Relaxed point defects in Al2BeO4 (Pnma)

Each is one defect in a periodic cell, named by the atoms that it adds and removes. Nearby atoms may have rearranged, and its site needn't be the most stable one. Unless it was free, the lattice is the bulk crystal's, which may come from another functional.

One interstitial H atom (Al16Be8HO32, net moment 1 μB), relaxed in r2SCAN with the lattice free:
57
Lattice="0.0002 5.487 4.4296 0 -10.974 0 9.4242 5.487 8.8596" pbc="T T T"
Be 0.911 -4.126 1.901
Be 0.878 1.361 1.898
Al 2.155 -6.883 2.173
Al 2.155 -1.369 2.173
O 3.195 -8.166 3.326
O 0.637 -6.867 3.257
O 0.637 -1.385 3.257
O 3.195 -0.086 3.326
O 3.202 -5.621 3.368
O 3.202 -2.631 3.368
O 0.829 -4.126 3.481
O 0.862 1.361 3.463
Be 3.866 -6.895 4.122
Be 3.866 -1.357 4.122
Al 0.005 -5.499 4.413
Al 2.577 -4.126 4.398
Al 0.005 -2.753 4.413
Al 0.006 -0.011 4.405
Al 2.584 1.361 4.368
Al 0.006 2.733 4.405
O 4.099 -4.126 5.479
O 1.533 0.04 5.518
O 4.128 1.361 5.45
O 1.533 2.682 5.518
O 1.549 -2.845 5.55
O 1.549 5.567 5.55
O 3.88 -1.375 5.689
O 3.88 4.097 5.689
Al 4.733 -5.495 6.622
Al 4.733 -2.756 6.622
Al 4.74 -0.018 6.629
Al 4.74 2.74 6.629
H 2.59 1.361 6.687
O 5.588 -4.126 7.563
O 5.572 1.361 7.568
O 7.897 -5.586 7.701
O 7.897 -2.666 7.701
O 7.898 -0.098 7.701
O 7.898 2.82 7.701
O 5.363 -1.392 7.773
O 5.363 4.114 7.773
Al 6.872 -1.384 8.863
Al 6.872 4.106 8.863
Be 5.597 1.361 9.137
Be 5.618 6.848 9.131
O 8.581 -1.383 9.782
O 8.581 4.105 9.782
O 6.263 0.076 9.911
O 6.263 2.646 9.911
O 6.272 5.562 9.92
O 6.272 8.134 9.92
O 8.813 1.361 9.985
O 8.805 6.848 9.994
Al 7.303 1.361 11.075
Al 7.298 6.848 11.08
Be 8.565 -1.38 11.35
Be 8.565 4.102 11.35
